Relaxed point defects in TiAl2MoSi2 (Amm2)

Each is one defect in a periodic cell, named by the atoms that it adds and removes. Nearby atoms may have rearranged, and its site needn't be the most stable one. Unless it was free, the lattice is the bulk crystal's, which may come from another functional.

One Ti vacancy (Al18Mo9Si18Ti8), relaxed in r2SCAN:
53
Lattice="-3.6775 -5.3752 6.6402 -3.6775 5.3752 6.6402 -7.3549 -1.7917 -6.6402" pbc="T T T"
Al -7.353 -0.129 -3.287
Si -9.268 -1.79 -3.116
Si -5.441 -1.789 -3.143
Mo -9.186 -3.593 -1.16
Mo -9.191 0.008 -1.158
Mo -5.515 -0.002 -1.161
Al -7.356 -1.791 -0.773
Al -3.674 -1.788 -0.702
Al -7.356 1.776 -0.727
Si -9.202 -5.435 1.033
Si -9.183 -1.794 0.957
Si -5.532 -1.8 0.974
Si -5.519 1.787 0.981
Si -9.201 1.856 1.034
Ti -11.03 -3.586 1.48
Ti -7.346 -3.584 1.47
Ti -11.025 0.003 1.478
Ti -7.348 -0.006 1.472
Ti -3.722 -0.006 1.505
Al -11.03 1.924 3.349
Al -7.337 -5.351 3.53
Si -12.848 -3.607 3.517
Si -9.223 -3.604 3.51
Si -5.509 -3.582 3.527
Al -11.033 -1.792 3.509
Al -7.373 -1.8 3.52
Al -3.686 -1.821 3.529
Si -12.838 0.024 3.515
Si -9.215 0.02 3.509
Si -5.511 -0.015 3.545
Al -7.332 1.776 3.516
Al -3.696 1.818 3.529
Si -5.517 3.597 3.532
Mo -5.534 -5.37 5.529
Mo -12.837 -1.788 5.52
Mo -9.196 -1.795 5.503
Mo -5.524 -1.814 5.513
Mo -9.19 1.799 5.472
Mo -5.518 1.81 5.518
Al -7.354 -3.589 5.95
Al -11.027 0.016 5.914
Al -7.351 0.003 5.887
Al -3.678 -0.004 5.896
Al -3.669 -3.622 5.987
Al -3.669 3.628 5.982
Si -9.178 0.012 7.612
Si -5.517 -0.002 7.611
Si -5.491 -3.651 7.688
Si -5.489 3.65 7.687
Ti -10.983 -1.784 8.133
Ti -7.358 -1.784 8.124
Ti -7.358 1.791 8.118
Al -7.332 0.004 10.194

One Mo vacancy (Al18Mo8Si18Ti9), relaxed in r2SCAN:
53
Lattice="-3.6775 -5.3752 6.6402 -3.6775 5.3752 6.6402 -7.3549 -1.7917 -6.6402" pbc="T T T"
Ti -7.346 -1.79 -5.151
Si -9.201 -1.805 -3.121
Si -5.513 -1.789 -3.112
Al -7.36 -0.002 -3.097
Mo -9.201 -3.579 -1.141
Mo -9.22 -0.039 -1.103
Mo -5.494 0.037 -1.121
Al -7.336 -1.796 -0.752
Al -3.684 -1.788 -0.739
Al -7.378 1.796 -0.743
Si -9.219 -5.357 0.937
Si -9.213 -1.806 0.936
Si -5.501 1.798 0.942
Si -5.517 -1.791 0.962
Si -9.195 1.788 0.991
Ti -11.053 -3.583 1.527
Ti -7.349 -3.577 1.491
Ti -11.039 -0.003 1.48
Ti -7.346 -0.011 1.492
Ti -3.692 -0.009 1.501
Al -7.362 -5.375 3.529
Si -12.878 -3.583 3.549
Si -9.204 -3.571 3.515
Si -5.52 -3.621 3.524
Al -11.05 -1.78 3.53
Si -12.884 0.016 3.52
Si -9.182 -0.014 3.51
Si -5.523 0.037 3.525
Al -11.02 1.784 3.525
Al -7.354 1.8 3.527
Al -3.674 1.792 3.542
Si -5.512 3.587 3.517
Al -7.308 -1.797 3.555
Al -3.741 -1.789 3.566
Mo -5.519 -5.391 5.517
Mo -12.9 -1.754 5.531
Mo -9.193 -1.793 5.493
Mo -9.165 1.758 5.512
Mo -5.522 1.811 5.516
Al -7.223 -3.438 5.858
Al -3.82 -3.439 5.862
Al -7.221 -0.148 5.857
Al -3.822 -0.143 5.861
Al -11.03 0.002 5.908
Al -3.671 3.584 5.912
Si -9.171 -0.003 7.587
Si -5.521 3.587 7.622
Si -5.524 -3.597 7.674
Si -5.529 0.012 7.675
Ti -11.034 -1.786 8.118
Ti -7.374 1.805 8.139
Ti -7.349 -1.792 8.156
Al -7.352 0.001 10.18

One Al vacancy (Al17Mo9Si18Ti9), relaxed in r2SCAN:
53
Lattice="-3.6775 -5.3752 6.6402 -3.6775 5.3752 6.6402 -7.3549 -1.7917 -6.6402" pbc="T T T"
Ti -7.354 -1.792 -5.149
Si -9.192 -1.795 -3.072
Si -5.53 -1.791 -3.069
Al -7.357 -0.028 -3.059
Mo -9.209 -3.583 -1.12
Mo -9.206 -0.002 -1.119
Mo -5.507 -0.002 -1.12
Al -7.357 1.756 -0.756
Al -3.685 -1.791 -0.736
Si -9.077 -1.793 0.8
Si -5.64 -1.791 0.798
Si -9.193 -5.383 0.978
Si -9.191 1.8 0.981
Si -5.518 1.795 0.969
Ti -11.025 -3.583 1.483
Ti -7.357 -3.605 1.474
Ti -11.021 0 1.483
Ti -7.359 0.022 1.473
Ti -3.69 -0.01 1.482
Al -7.359 -5.386 3.538
Si -12.858 -3.589 3.528
Si -9.197 -3.59 3.521
Si -5.524 -3.58 3.512
Al -11.021 -1.79 3.512
Al -7.366 -1.792 3.497
Al -3.687 -1.791 3.527
Si -12.863 0.01 3.523
Si -9.197 0.007 3.521
Si -5.525 -0.002 3.511
Al -7.361 1.803 3.537
Al -3.672 1.787 3.53
Si -5.509 3.583 3.522
Al -11.034 1.818 3.581
Mo -5.505 -5.38 5.503
Mo -12.862 -1.79 5.506
Mo -9.201 -1.792 5.512
Mo -5.532 -1.787 5.509
Mo -9.185 1.794 5.52
Mo -5.516 1.792 5.504
Al -7.359 -3.594 5.892
Al -3.675 -3.574 5.898
Al -11.034 0.036 5.885
Al -7.363 0.01 5.892
Al -3.672 -0.002 5.899
Al -3.669 3.576 5.902
Si -5.517 -3.588 7.624
Si -9.195 -0.004 7.61
Si -5.512 0.005 7.62
Si -5.517 3.583 7.628
Ti -11.031 -1.791 8.123
Ti -7.355 -1.793 8.12
Ti -7.368 1.804 8.12
Al -7.346 0.005 10.159

One Si vacancy (Al18Mo9Si17Ti9), relaxed in r2SCAN:
53
Lattice="-3.6775 -5.3752 6.6402 -3.6775 5.3752 6.6402 -7.3549 -1.7917 -6.6402" pbc="T T T"
Ti -7.45 -1.799 -5.252
Si -9.161 -1.799 -3.13
Al -7.193 -0.151 -3.116
Mo -9.191 -3.577 -1.142
Mo -9.184 -0.01 -1.144
Mo -5.522 0.065 -1.042
Al -7.319 -1.794 -0.793
Al -3.724 -1.791 -0.795
Al -7.384 1.803 -0.725
Si -9.181 -1.792 0.95
Si -5.526 -1.792 0.95
Si -5.503 1.777 0.959
Si -9.201 -5.465 1.058
Si -9.199 1.876 1.06
Ti -11.019 -3.603 1.48
Ti -7.386 -3.608 1.491
Ti -11.018 0.021 1.479
Ti -7.379 0.02 1.494
Ti -3.657 -0.004 1.481
Al -7.526 -5.527 3.529
Si -12.815 -3.644 3.52
Si -9.196 -3.603 3.533
Si -5.558 -3.646 3.507
Al -11.039 -1.788 3.501
Al -7.348 -1.796 3.505
Al -3.711 -1.789 3.518
Si -9.194 0.017 3.534
Si -12.83 0.061 3.517
Si -5.566 0.054 3.511
Al -3.676 1.794 3.522
Al -10.873 1.933 3.527
Al -7.525 1.941 3.531
Si -5.554 3.586 3.502
Mo -5.524 -5.383 5.479
Mo -12.876 -1.794 5.474
Mo -9.196 -1.793 5.495
Mo -5.511 -1.791 5.494
Mo -5.526 1.794 5.496
Mo -9.198 1.722 5.605
Al -7.341 -3.571 5.884
Al -3.666 -3.584 5.907
Al -11.064 -0.014 5.913
Al -7.339 -0.019 5.896
Al -3.679 0.004 5.899
Al -3.662 3.574 5.907
Si -5.527 -3.568 7.607
Si -9.183 0.008 7.603
Si -5.505 -0.005 7.621
Si -5.542 3.569 7.58
Ti -10.949 -1.794 8.044
Ti -7.362 -1.795 8.121
Ti -7.344 1.794 8.119
Al -7.322 -0.011 10.152
